Relaxed surfaces of HfN8Y8F2 (R-3m)

Miller indices refer to the conventional cell with roughly a = 3.4 Å, c = 78.3 Å. A slab's termination, or an adsorbate's site, needn't be the most stable one. Unless it was free, the lattice is the bulk crystal's, which may come from another functional.

A (0001) slab (2 F, 1 Hf, 8 N and 8 Y atoms), relaxed in r2SCAN+rVV10:
19
Lattice="3.4268 0 0 -1.7134 2.9677 0 0 0 39.8154" pbc="T T F"
F 0 0 7.61
Y 1.713 0.989 8.842
N 0 1.978 10.05
Y 0 0 11.628
N 1.713 0.989 12.965
Y 0 1.978 14.4
N 0 0 15.835
Y 1.713 0.989 17.186
N 0 1.978 18.711
Hf 0 0 19.908
N 1.713 0.989 21.104
Y 0 1.978 22.629
N 0 0 23.98
Y 1.713 0.989 25.416
N 0 1.978 26.851
Y 0 0 28.187
N 1.713 0.989 29.766
Y 0 1.978 30.973
F 0 0 32.205

A (0 1 -1 11) slab (8 F, 4 Hf, 32 N and 32 Y atoms), relaxed in r2SCAN+rVV10:
76
Lattice="3.4268 0 0 1.7134 28.3081 0 0 0 30.5337" pbc="T T F"
F 3.427 10.494 6.882
Y 1.713 9.316 7.658
N 3.427 7.984 8.415
Y 1.713 6.215 8.898
N 3.427 4.739 9.393
Y 1.713 3.06 9.837
F 1.713 10.034 9.826
N 3.427 1.406 10.235
Y 3.427 8.589 10.603
Y 3.427 28.111 10.615
N 1.713 26.319 11.075
N 1.713 7.154 11.217
Hf 3.427 24.911 11.562
Y 3.427 5.366 11.705
N 1.713 23.415 11.779
Y 3.427 21.652 11.992
N 1.713 3.727 12.102
N 1.713 19.997 12.267
Y 3.427 2.065 12.537
Y 3.427 18.29 12.585
F 3.427 9.364 12.784
N 1.713 0.346 12.886
N 1.713 16.549 12.966
Y 3.427 14.932 13.321
Y 1.713 27.075 13.336
Y 1.713 7.699 13.587
N 3.427 25.273 13.589
N 1.713 13.087 13.731
Hf 1.713 23.712 14.016
N 3.427 6.205 14.115
Y 3.427 11.618 14.053
N 3.427 22.216 14.281
Y 1.713 4.315 14.459
F 1.713 10.049 14.578
Y 1.713 20.464 14.574
N 3.427 2.677 14.929
N 3.427 18.775 14.86
Y 1.713 0.964 15.275
Y 1.713 17.076 15.259
N 3.427 15.363 15.605
N 1.713 27.574 15.673
F 1.713 7.992 15.955
Y 3.427 25.885 15.959
Y 1.713 13.726 16.075
N 1.713 24.133 16.253
N 3.427 11.836 16.418
Y 3.427 6.422 16.481
Hf 3.427 22.637 16.517
N 1.713 4.954 16.803
Y 1.713 10.342 16.947
N 1.713 21.076 16.944
Y 3.427 3.109 17.213
Y 3.427 19.274 17.198
N 1.713 1.492 17.568
N 1.713 17.695 17.648
F 3.427 8.677 17.749
Y 1.713 28.059 17.949
Y 3.427 15.976 17.996
N 3.427 26.352 18.267
N 1.713 14.314 18.432
Y 1.713 24.697 18.542
Y 3.427 12.675 18.829
N 3.427 22.934 18.755
Hf 1.713 21.438 18.971
N 1.713 10.887 19.316
N 3.427 20.03 19.458
Y 3.427 9.452 19.93
Y 1.713 18.238 19.919
N 3.427 16.635 20.299
F 1.713 8.007 20.708
Y 1.713 14.981 20.696
N 3.427 13.302 21.14
Y 1.713 11.825 21.636
N 3.427 10.057 22.118
Y 1.713 8.725 22.876
F 3.427 7.547 23.652

A (0 1 -1 20) slab (10 F, 5 Hf, 40 N and 40 Y atoms), relaxed in r2SCAN+rVV10 with the first 19 atoms held:
95
Lattice="3.4268 0 0 0 32.7778 0 0 0 25.6174" pbc="T T F"
Y 1.713 28.674 12.443
N 0 30.232 12.382
F 0 27.121 12.508
Y 1.713 32.091 12.549
N 0 0.97 12.562
Y 1.713 2.719 12.646
N 0 4.45 12.715
Y 1.713 6.134 12.749
N 0 11.043 12.743
Hf 1.713 9.49 12.809
N 0 7.938 12.874
Y 1.713 12.846 12.868
N 0 14.53 12.902
Y 1.713 16.261 12.972
N 0 18.01 13.055
Y 1.713 19.667 13.069
F 0 24.637 13.109
N 0 21.526 13.235
Y 1.713 23.084 13.174
F 0 30.884 7.649
N 0 1.183 7.731
Y 1.713 32.472 7.677
Y 1.713 2.995 7.835
N 0 4.621 7.904
Y 1.713 6.335 7.969
N 0 8.052 8.053
Y 1.713 9.681 8.126
F 0 27.992 8.12
N 0 14.436 8.216
Y 1.713 16.364 8.202
N 0 18.035 8.226
Y 1.713 26.555 8.226
N 0 11.44 8.297
Y 1.713 19.776 8.299
Hf 1.713 12.964 8.388
N 0 21.571 8.366
Y 1.713 23.16 8.359
N 0 25.038 8.512
N 1.713 32.083 9.944
Y 0 30.505 9.984
F 1.713 28.972 10.093
Y 0 1.138 10.183
N 1.713 2.802 10.159
Y 0 4.53 10.293
N 1.713 6.243 10.307
Y 0 7.915 10.434
N 1.713 12.817 10.444
N 1.713 9.699 10.492
Hf 0 11.193 10.544
N 1.713 16.297 10.512
F 1.713 26.463 10.537
Y 0 14.652 10.579
Y 0 18.046 10.623
N 1.713 19.769 10.636
Y 0 21.445 10.729
N 1.713 23.319 10.811
Y 0 24.903 10.765
N 1.713 28.439 14.807
Y 0 26.856 14.852
Y 0 30.313 14.888
Y 0 0.935 14.995
Y 0 4.328 15.038
N 1.713 31.989 14.981
N 1.713 2.683 15.105
Hf 0 7.787 15.074
N 1.713 9.281 15.126
F 1.713 25.295 15.08
N 1.713 6.164 15.174
Y 0 11.066 15.183
N 1.713 12.737 15.311
Y 0 14.45 15.324
Y 0 17.842 15.434
N 1.713 16.179 15.458
F 1.713 22.786 15.524
Y 0 21.254 15.634
N 1.713 19.675 15.674
N 0 26.72 17.106
Hf 1.713 6.016 17.23
N 0 7.541 17.32
Y 1.713 28.598 17.258
N 0 30.187 17.252
Y 1.713 31.982 17.319
N 0 0.945 17.391
Y 1.713 2.616 17.416
N 0 4.545 17.401
Y 1.713 25.203 17.391
Y 1.713 9.3 17.491
F 0 23.766 17.497
N 0 10.929 17.564
Y 1.713 12.646 17.648
N 0 14.359 17.713
Y 1.713 15.985 17.783
N 0 17.797 17.887
Y 1.713 19.286 17.94
F 0 20.874 17.968
